Relaxed structures: Ia-3 Y2O3(110) on Fd-3m Si(110)

1 cell of Y2O3(110) on 4 of Si(110), with [1-11] along [1-1-1]; the film is strained by +2.6% and +2.6% in the plane and −1.9% along its normal. The learned potential PET-MAD placed the film on the substrate, for up to three pairs of terminations. DFT then relaxed up to 6 Å on each side of the interface, with the rest of the substrate held and the rest of the film rigid, and the same atoms of each slab alone.

The strained slab of Ia-3 Y2O3(110) alone (60 O and 40 Y atoms), relaxed in r2SCAN+rVV10:
100
Lattice="7.6806 5.431 0 -7.6806 5.431 0 0 0 30.24" pbc="T T F"
O -5.879 4.503 6.697
O -2.208 5.217 6.774
Y 4.12 6.018 6.813
O -1.757 1.874 6.852
Y -0.058 0.337 6.985
O 5.593 4.545 7.049
O 2.065 5.099 6.956
Y -0.094 5.695 6.98
O 1.498 1.823 7.123
Y -4.285 6.005 7.134
Y -2.256 3.422 8.312
O -0.001 7.387 8.267
O 3.588 7.339 8.427
Y 1.902 3.394 8.541
O -3.759 7.752 8.566
Y 1.814 8.809 8.599
O -0.211 4.463 8.714
O -4.095 4.802 8.949
Y -1.765 8.781 8.869
O 0.081 10.265 8.955
O 1.59 1.884 10.323
O -1.933 2.337 10.292
Y 0.204 6.118 10.293
O 2.163 4.835 10.425
O 5.332 4.824 10.536
Y -3.945 6.504 10.491
Y 3.759 6.464 10.506
O 1.742 7.721 10.647
Y -0.35 0.721 10.71
O -1.743 7.289 10.654
O -3.822 4.832 11.997
Y 1.571 3.395 12.08
O -0.261 4.899 12.072
O 0.072 9.912 12.222
Y -2.005 3.418 12.309
Y -2.003 8.848 12.309
O -4.083 7.786 12.398
O 3.931 7.368 12.545
Y 2.1 8.873 12.538
O -0.191 2.004 12.621
Y -3.665 6.131 13.918
O 1.909 4.522 13.981
O 5.427 4.957 13.977
Y -0.088 0.336 14.145
Y -0.086 5.797 14.144
O -1.681 7.431 14.08
O 1.509 7.433 14.209
O -2.081 4.525 14.309
O -5.6 4.962 14.312
Y 3.494 6.129 14.371
O 0.016 2.006 15.668
O -4.099 7.368 15.746
Y -2.266 8.867 15.751
O 3.913 7.788 15.889
Y 1.838 3.418 15.98
Y 1.835 8.851 15.98
O -0.245 9.912 16.072
Y -1.739 3.399 16.208
O 0.092 4.898 16.215
O 3.657 4.83 16.291
Y 0.178 0.709 17.589
O 1.589 7.308 17.648
O -1.928 7.74 17.651
O -5.518 4.835 17.752
Y -3.923 6.469 17.817
Y 3.76 6.502 17.814
O -2.326 4.833 17.881
O -1.755 1.879 17.982
O 1.762 2.314 17.98
Y -0.345 6.135 18.041
O 3.837 4.835 19.327
Y 1.563 8.833 19.42
O -0.259 10.336 19.404
Y -1.998 3.428 19.64
O 0.082 4.485 19.578
Y -1.998 8.85 19.622
O 3.595 7.805 19.716
Y 2.125 3.457 19.84
O -3.749 7.379 19.895
O -0.196 7.422 19.969
O -5.768 4.593 21.292
Y 4.016 6.196 21.281
O -1.702 2.008 21.379
O -2.257 4.97 21.354
Y -0.094 0.405 21.502
O 1.548 2.039 21.596
O 5.617 4.542 21.596
Y -0.095 5.75 21.599
O 2.088 4.954 21.68
Y -4.132 6.216 21.875
Y -2.359 3.501 23.022
O -0.029 7.493 22.955
O 3.55 7.476 22.972
Y 1.841 3.452 23.163
Y 1.871 8.94 23.175
O -0.222 4.125 23.307
O -3.749 8.021 23.253
Y -1.618 8.832 23.341
O -4.059 4.778 23.549
O 0.013 10.288 23.482

The interface (8 H, 60 O, 96 Si and 40 Y atoms), relaxed in r2SCAN+rVV10:
204
Lattice="7.6806 5.431 0 -7.6806 5.431 0 0 0 56" pbc="T T F"
H 0.008 2.223 7.519
H -5.749 4.58 7.519
H -1.909 4.58 7.519
H 1.932 4.58 7.519
H 5.772 4.58 7.519
H -3.832 7.654 7.519
H 0.008 7.654 7.519
H 3.848 7.654 7.519
Si 0.008 1.355 8.736
Si -5.753 5.451 8.735
Si -1.913 5.451 8.735
Si 1.927 5.451 8.735
Si 5.768 5.451 8.735
Si -3.832 6.786 8.736
Si 0.008 6.786 8.736
Si 3.849 6.786 8.736
Si -3.834 2.723 10.636
Si 0.006 2.723 10.636
Si 3.846 2.723 10.636
Si -5.754 4.077 10.634
Si -1.914 4.077 10.634
Si 1.927 4.077 10.634
Si 5.767 4.077 10.634
Si 0.006 8.154 10.636
Si 0.004 1.359 12.548
Si -5.758 5.435 12.549
Si -1.918 5.435 12.549
Si 1.922 5.435 12.549
Si 5.763 5.435 12.549
Si -3.836 6.79 12.548
Si 0.004 6.79 12.548
Si 3.844 6.79 12.548
Si -3.84 2.716 14.463
Si 0 2.716 14.463
Si 3.84 2.715 14.463
Si -5.76 4.073 14.463
Si -1.92 4.073 14.463
Si 1.92 4.073 14.463
Si 5.76 4.073 14.463
Si 0 8.146 14.463
Si 0 1.358 16.383
Si -5.76 5.431 16.383
Si -1.92 5.431 16.383
Si 1.92 5.431 16.383
Si 5.76 5.431 16.383
Si -3.84 6.789 16.383
Si 0 6.789 16.383
Si 3.84 6.789 16.383
Si -3.84 2.715 18.303
Si 0 2.716 18.303
Si 3.84 2.716 18.303
Si -5.76 4.073 18.303
Si -1.92 4.073 18.303
Si 1.92 4.073 18.303
Si 5.76 4.073 18.303
Si 0 8.146 18.303
Si 0 1.358 20.223
Si -5.76 5.431 20.223
Si -1.92 5.431 20.223
Si 1.92 5.431 20.223
Si 5.76 5.431 20.223
Si -3.84 6.789 20.223
Si 0 6.789 20.223
Si 3.84 6.789 20.223
Si -3.84 2.715 22.143
Si 0 2.716 22.143
Si 3.84 2.715 22.143
Si -5.76 4.073 22.143
Si -1.92 4.073 22.143
Si 1.92 4.073 22.143
Si 5.76 4.073 22.143
Si 0 8.146 22.143
Si 0 1.358 24.063
Si -5.76 5.431 24.063
Si -1.92 5.431 24.063
Si 1.92 5.431 24.063
Si 5.76 5.431 24.063
Si -3.84 6.789 24.063
Si 0 6.789 24.063
Si 3.84 6.789 24.063
Si -0.027 2.721 25.99
Si 3.849 2.723 26.007
Si 1.912 4.05 25.973
Si -1.943 4.078 25.98
Si 0.016 8.126 26.012
Si 3.831 8.119 26.03
Si -1.906 9.488 25.953
Si 1.925 9.49 25.956
Si -5.771 5.464 27.818
Si -0.018 1.355 27.893
Si -1.914 5.42 27.91
Si 1.93 5.38 27.942
Si 5.743 5.398 27.871
Si -3.841 6.785 27.921
Si 0.011 6.763 27.959
Si 3.838 6.777 28.014
Si 1.839 3.713 29.598
Si -1.911 9.415 29.714
Si -3.866 2.917 29.826
Si -5.745 4.257 29.779
Si 0.093 8.269 29.792
Si -0.146 2.585 29.94
Si -1.91 4.157 29.866
Si -3.801 8.092 29.979
O 0.166 7.534 31.313
O -3.758 7.25 31.44
O 3.744 7.614 31.361
Y 5.579 6.162 31.694
Y 1.992 6.116 31.867
Y -6.008 6.288 31.891
Y -1.577 6.164 32.041
O 0.246 5.035 32.394
O 3.825 5.013 32.354
O 7.458 5.345 32.36
Y 0.265 8.97 33.395
O -1.919 1.987 33.491
O 1.725 2.403 33.486
Y -3.82 3.229 33.584
Y 3.862 3.201 33.581
O -5.419 4.88 33.55
O -2.261 4.849 33.723
O 1.92 7.368 33.703
O -1.675 7.753 33.683
Y -0.261 3.537 33.853
O 3.961 4.804 35.176
O -0.149 10.14 35.249
Y -6.001 6.271 35.252
O 0.168 5.198 35.416
Y 5.769 6.231 35.446
Y -1.905 6.249 35.468
O -3.969 7.317 35.532
Y 2.203 6.218 35.674
O 4.006 7.738 35.667
O -0.091 2.205 35.769
Y 4.12 3.531 37.067
O -2.149 4.699 37.126
O -5.666 5.131 37.129
O -1.576 7.657 37.23
Y 0.022 3.893 37.292
Y 0.019 9.291 37.294
O 1.617 7.655 37.358
Y -4.083 3.526 37.519
O 2.187 4.701 37.46
O 5.704 5.136 37.458
O 0.12 2.224 38.817
Y -2.167 6.217 38.9
O -3.999 7.721 38.892
O 4.014 7.303 39.042
Y -5.743 6.241 39.129
Y 1.939 6.239 39.129
O -0.141 5.177 39.218
O -3.929 4.826 39.441
Y 6.043 6.264 39.358
O 0.193 10.19 39.365
Y 0.277 3.522 40.738
O -1.829 7.344 40.801
O 1.689 7.779 40.797
O 2.261 4.822 40.9
Y -3.826 3.158 40.965
Y 3.856 3.188 40.963
O 5.451 4.824 41.029
O 1.861 1.916 41.129
O -1.658 2.354 41.131
Y -0.244 8.951 41.191
O -3.722 4.828 42.488
O -0.156 4.76 42.565
Y 1.676 6.258 42.571
O 0.175 10.611 42.709
Y -1.901 6.24 42.8
Y 5.777 6.242 42.8
O 3.697 7.303 42.892
Y -5.478 6.222 43.028
O -3.646 7.72 43.035
O -0.082 7.653 43.111
Y -3.562 3.546 44.404
O 5.518 4.678 44.451
O 2.033 5.107 44.462
O -1.561 2.218 44.569
Y 0.015 3.855 44.607
Y 0.041 9.324 44.623
O 1.61 2.226 44.685
Y 3.575 3.51 44.817
O -5.501 4.709 44.786
O -1.976 5.161 44.817
Y 5.542 6.176 46.247
O 0.184 7.627 46.166
O 3.693 7.663 46.16
O -3.699 7.284 46.399
Y 1.956 6.203 46.522
O -0.15 10.571 46.548
Y -5.806 6.214 46.576
O 0.188 4.725 46.688
O 3.778 4.782 46.843
Y -1.657 6.244 46.809
O -5.406 4.651 47.999
Y 0.375 8.823 47.994
O -1.818 1.927 48.065
Y 3.865 3.091 48.138
Y -3.853 3.16 48.136
O 1.707 2.488 48.167
Y -0.349 3.406 48.313
O -2.147 4.697 48.269
O 1.968 7.321 48.419
O -1.704 8.037 48.35

The strained slab of Ia-3 Y2O3(110) alone (60 O and 40 Y atoms), relaxed in r2SCAN+rVV10:
100
Lattice="7.6806 5.431 0 -7.6806 5.431 0 0 0 30.24" pbc="T T F"
O 0.144 7.642 6.69
O 3.742 7.711 6.755
Y 5.38 6.263 6.911
O -3.695 6.98 6.95
O 7.509 5.457 7.004
Y -5.756 6.31 7.086
Y 1.889 6.37 7.072
Y -1.56 6.365 7.232
O 0.211 4.91 7.278
O 3.792 4.93 7.303
Y 0.217 9.076 8.376
O -1.869 1.977 8.648
O 1.671 2.38 8.561
Y 3.851 3.176 8.653
Y -3.825 3.266 8.743
O -5.47 4.898 8.65
O -2.218 4.871 8.865
O 1.85 7.459 8.949
O -1.662 7.835 8.889
Y -0.263 3.625 8.968
O 3.954 4.858 10.273
O -0.174 10.243 10.344
Y -6.047 6.315 10.402
O 0.168 5.239 10.521
Y -1.923 6.295 10.606
Y 5.758 6.282 10.624
O -4.003 7.351 10.661
Y 2.198 6.27 10.825
O 4.015 7.769 10.834
O -0.079 2.271 10.907
Y 4.103 3.575 12.198
O -2.166 4.742 12.257
O -5.683 5.174 12.26
Y 0.005 3.937 12.423
O -1.593 7.7 12.361
Y 0.002 9.335 12.426
O 1.6 7.698 12.489
O 2.17 4.745 12.591
O 5.687 5.179 12.589
Y -4.1 3.569 12.65
O 0.103 2.267 13.948
Y -2.184 6.261 14.031
O -4.016 7.765 14.023
O 3.997 7.347 14.173
O -0.158 5.221 14.349
Y -5.76 6.284 14.26
Y 1.922 6.282 14.26
Y 6.026 6.307 14.489
O 0.176 10.234 14.496
O -3.946 4.87 14.572
Y 0.26 3.566 15.869
O -1.846 7.388 15.932
O 1.672 7.822 15.928
O 2.244 4.866 16.031
Y -3.843 3.201 16.096
Y 3.839 3.232 16.095
O 5.434 4.868 16.16
O 1.844 1.96 16.26
O -1.674 2.397 16.263
Y -0.261 8.995 16.322
O -3.739 4.871 17.619
O -0.173 4.803 17.697
Y 1.659 6.302 17.702
O 0.158 10.654 17.84
Y -1.917 6.283 17.931
Y 5.761 6.286 17.931
O 3.681 7.347 18.023
Y -5.494 6.265 18.159
O -0.098 7.696 18.242
O -3.663 7.764 18.166
Y -3.578 3.59 19.535
O 5.501 4.721 19.582
O 2.017 5.151 19.594
O -1.577 2.262 19.7
Y -0.002 3.899 19.738
O 1.594 2.269 19.816
Y 0.024 9.367 19.754
Y 3.559 3.554 19.948
O -5.517 4.752 19.917
O -1.992 5.205 19.948
O 0.167 7.67 21.297
O 3.676 7.706 21.292
Y 5.525 6.219 21.378
O -3.716 7.327 21.53
Y 1.939 6.247 21.653
Y -5.823 6.258 21.708
O -0.166 10.615 21.679
O 0.171 4.769 21.819
Y -1.674 6.287 21.94
O 3.761 4.825 21.975
O -5.423 4.694 23.131
Y 0.359 8.867 23.125
O -1.835 1.97 23.196
O 1.691 2.532 23.298
Y 3.848 3.135 23.269
Y -3.869 3.204 23.267
Y -0.365 3.449 23.444
O -2.164 4.741 23.4
O -1.721 8.081 23.482
O 1.952 7.364 23.551
